Relaxed surfaces of CaGd3Tb4N8 (Cmmm)

Miller indices refer to the conventional cell with roughly a = 14.0 Å, b = 9.9 Å, c = 3.5 Å. A slab's termination, or an adsorbate's site, needn't be the most stable one. Unless it was free, the lattice is the bulk crystal's, which may come from another functional.

A (010) slab (3 Ca, 9 Gd, 24 N and 12 Tb atoms, net moment 60.3 μB), relaxed in r2SCAN with the first 16 atoms held:
48
Lattice="3.4944 0 0 0 13.9717 0 0 0 27.7929" pbc="T T F"
Tb 1.747 1.73 12.643
N 0 6.986 12.639
Tb 1.747 12.242 12.643
N 0 0 12.719
N 0 3.493 12.679
Tb 1.747 5.256 12.715
Tb 1.747 8.716 12.715
N 0 10.479 12.679
Gd 0 0 15.154
N 1.747 1.722 15.154
Gd 0 3.505 15.154
N 1.747 5.121 15.154
Ca 0 6.986 15.154
N 1.747 8.851 15.154
Gd 0 10.467 15.154
N 1.747 12.25 15.154
N 0 0 7.798
Tb 1.747 1.721 7.827
N 0 3.512 7.834
Tb 1.747 5.231 7.784
N 0 6.986 7.823
Tb 1.747 8.741 7.784
N 0 10.46 7.834
Tb 1.747 12.251 7.827
N 1.747 5.267 10.143
N 1.747 8.704 10.143
Ca 0 0 10.214
N 1.747 1.847 10.168
Gd 0 3.472 10.211
Gd 0 6.986 10.206
Gd 0 10.499 10.211
N 1.747 12.124 10.168
N 0 0 17.597
Tb 1.747 5.247 17.6
Tb 1.747 8.725 17.6
Tb 1.747 1.717 17.666
N 0 3.498 17.677
N 0 6.986 17.719
N 0 10.474 17.677
Tb 1.747 12.254 17.666
N 1.747 1.893 19.996
N 1.747 5.287 19.992
Gd 0 6.986 20.049
N 1.747 8.685 19.992
N 1.747 12.079 19.996
Ca 0 0 20.133
Gd 0 3.463 20.061
Gd 0 10.509 20.061

A (401) slab (5 Ca, 15 Gd, 40 N and 20 Tb atoms, net moment 100.2 μB), relaxed in r2SCAN:
80
Lattice="9.8984 0 0 -4.9492 9.8815 0 0 0 25.429" pbc="T T F"
Gd 0 0.013 7.795
Ca 4.949 0.02 7.761
N 4.949 2.58 7.806
Gd 0 4.936 7.807
Gd 4.949 4.942 7.789
N 2.412 0.008 7.899
N 7.487 0.008 7.899
N 0 2.481 7.879
Tb 2.528 2.458 7.87
Tb 7.37 2.458 7.87
N -2.467 4.943 7.889
N 2.467 4.943 7.889
N 0 7.308 7.887
Tb -2.448 7.437 7.858
Tb 2.448 7.437 7.858
N 4.949 7.444 7.854
N 4.949 5.025 10.112
N 0 0.023 10.18
Tb 2.515 0.018 10.239
Tb 7.383 0.018 10.239
Gd 0 2.474 10.248
N 2.443 2.476 10.214
N 7.455 2.476 10.214
N 0 4.934 10.195
N -2.469 7.419 10.191
Gd 0 7.425 10.248
N 2.469 7.419 10.191
Ca 4.949 2.478 10.251
Tb 2.515 4.934 10.251
Tb 7.384 4.934 10.251
Gd 4.949 7.413 10.251
N 0 9.801 10.324
N 4.949 7.491 12.638
N 2.475 0.006 12.715
Gd 4.949 0.015 12.709
N 7.424 0.006 12.715
N 0 2.5 12.706
Tb 2.512 2.491 12.697
Tb 7.386 2.491 12.697
N -2.431 4.947 12.715
Gd 0 4.947 12.715
N 2.431 4.947 12.715
Ca 4.949 4.947 12.715
Tb -2.512 7.403 12.732
N 0 7.393 12.723
Tb 2.512 7.403 12.732
Gd 4.949 9.878 12.72
N 4.949 2.403 12.791
N 0 0.093 15.105
Gd 0 2.468 15.181
N 2.469 2.475 15.238
Gd 4.949 2.481 15.178
N 7.429 2.475 15.238
N 0 4.96 15.234
Tb 2.515 4.96 15.178
Tb 7.384 4.96 15.178
N -2.443 7.418 15.215
Gd 0 7.42 15.181
N 2.443 7.418 15.215
Ca 4.949 7.416 15.178
Tb -2.515 9.876 15.19
N 0 9.871 15.249
Tb 2.515 9.876 15.19
N 4.949 4.869 15.317
N 2.537 0.004 17.53
N 7.361 0.004 17.53
N 0 2.585 17.542
N -2.467 4.95 17.54
N 2.467 4.95 17.54
Gd 4.949 -0.001 17.634
N 4.949 2.45 17.575
Tb 2.448 2.457 17.571
Tb 7.45 2.457 17.571
Gd 0 4.958 17.622
Gd 4.949 4.952 17.64
N 4.949 7.314 17.623
Tb -2.528 7.435 17.559
N 0 7.413 17.551
Tb 2.528 7.435 17.559
Ca 4.949 9.874 17.668
